Relaxed surfaces of MgTeO4 (P2/c)

Miller indices refer to the conventional cell with roughly a = 4.7 Å, b = 5.6 Å, c = 5.0 Å, beta = 93.1°. A slab's termination, or an adsorbate's site, needn't be the most stable one. Unless it was free, the lattice is the bulk crystal's, which may come from another functional.

A (11-1) slab with H added as an adsorbate (1 H, 6 Mg, 24 O and 6 Te atoms, net moment 1 μB), relaxed in r2SCAN with the first 22 atoms held:
37
Lattice="6.6936 0 0 -3.0934 6.6159 0 0 0 22.6097" pbc="T T F"
O 4.624 3.344 5.975
O 0.601 3.362 6.062
O 2.846 1.254 6.311
Mg 0.937 1.385 6.791
O 5.638 0.833 6.887
Te -0.641 4.42 6.911
O -1.96 5.764 6.87
Te 4.207 1.994 7.249
Mg 2.74 5.425 7.416
O 0.7 5.425 7.734
O 2.878 3.407 8.038
O -1.155 3.224 8.326
O 1.101 1.467 8.897
O 3.777 1.329 9.074
O 2.898 6.008 9.338
Mg 0.895 5.948 9.733
Te 2.449 2.686 9.786
O -1.095 5.587 9.962
O 1.095 3.891 10.148
Te 0.644 0.176 10.324
Mg -0.895 3.53 10.376
O 3.796 3.471 10.772
O -0.692 1.519 11.037
O 2.005 1.394 11.197
O 1.13 6.206 11.951
O 3.821 6.072 12.081
O -0.723 4.189 12.404
Mg 3.985 4.045 12.635
Te 5.568 0.845 12.877
O 2.094 3.71 13.132
Mg 2.165 1.69 13.226
O 4.191 2.059 13.214
Te 0.685 4.966 13.407
O 0.253 1.649 13.759
O -0.62 6.51 14.119
O 2.125 6.182 14.254
H -1.443 6.172 14.491

A (11-1) slab (6 Mg, 24 O and 6 Te atoms), relaxed in HSE06+D4 with the first 22 atoms held:
36
Lattice="6.6936 0 0 -3.0934 6.6159 0 0 0 22.6097" pbc="T T F"
O 4.624 3.344 5.975
O 0.601 3.362 6.062
O 2.846 1.254 6.311
Mg 0.937 1.385 6.791
O 5.638 0.833 6.887
Te -0.641 4.42 6.911
O -1.96 5.764 6.87
Te 4.207 1.994 7.249
Mg 2.74 5.425 7.416
O 0.7 5.425 7.734
O 2.878 3.407 8.038
O -1.155 3.224 8.326
O 1.101 1.467 8.897
O 3.777 1.329 9.074
O 2.898 6.008 9.338
Mg 0.895 5.948 9.733
Te 2.449 2.686 9.786
O -1.095 5.587 9.962
O 1.095 3.891 10.148
Te 0.644 0.176 10.324
Mg -0.895 3.53 10.376
O 3.796 3.471 10.772
O -0.673 1.528 11.025
O 1.988 1.395 11.194
O 1.164 6.265 11.757
O 3.809 6.078 12.051
O -0.695 4.068 12.358
Mg 3.956 4.054 12.673
Te 5.587 0.872 12.83
Te 0.652 5.072 13.15
O 4.161 2.026 13.186
O 1.956 3.738 13.212
Mg 2.166 1.466 13.288
O 0.258 1.607 13.752
O -0.575 6.123 14.005
O 2.069 6.143 14.085

A (11-1) slab with H added as an adsorbate (1 H, 6 Mg, 24 O and 6 Te atoms, net moment 1 μB), relaxed in HSE06+D4 with the first 22 atoms held:
37
Lattice="6.6936 0 0 -3.0934 6.6159 0 0 0 22.6097" pbc="T T F"
O 4.624 3.344 5.975
O 0.601 3.362 6.062
O 2.846 1.254 6.311
Mg 0.937 1.385 6.791
O 5.638 0.833 6.887
Te -0.641 4.42 6.911
O -1.96 5.764 6.87
Te 4.207 1.994 7.249
Mg 2.74 5.425 7.416
O 0.7 5.425 7.734
O 2.878 3.407 8.038
O -1.155 3.224 8.326
O 1.101 1.467 8.897
O 3.777 1.329 9.074
O 2.898 6.008 9.338
Mg 0.895 5.948 9.733
Te 2.449 2.686 9.786
O -1.095 5.587 9.962
O 1.095 3.891 10.148
Te 0.644 0.176 10.324
Mg -0.895 3.53 10.376
O 3.796 3.471 10.772
O -0.682 1.514 11.026
O 1.999 1.396 11.179
O 1.146 6.212 11.913
O 3.814 6.079 12.061
O -0.719 4.196 12.388
Mg 3.99 4.05 12.616
Te 5.572 0.85 12.842
O 2.096 3.723 13.105
Mg 2.165 1.704 13.194
O 4.2 2.055 13.174
Te 0.697 4.983 13.351
O 0.255 1.644 13.716
O -0.599 6.509 14.053
O 2.117 6.186 14.2
H -1.411 6.171 14.44
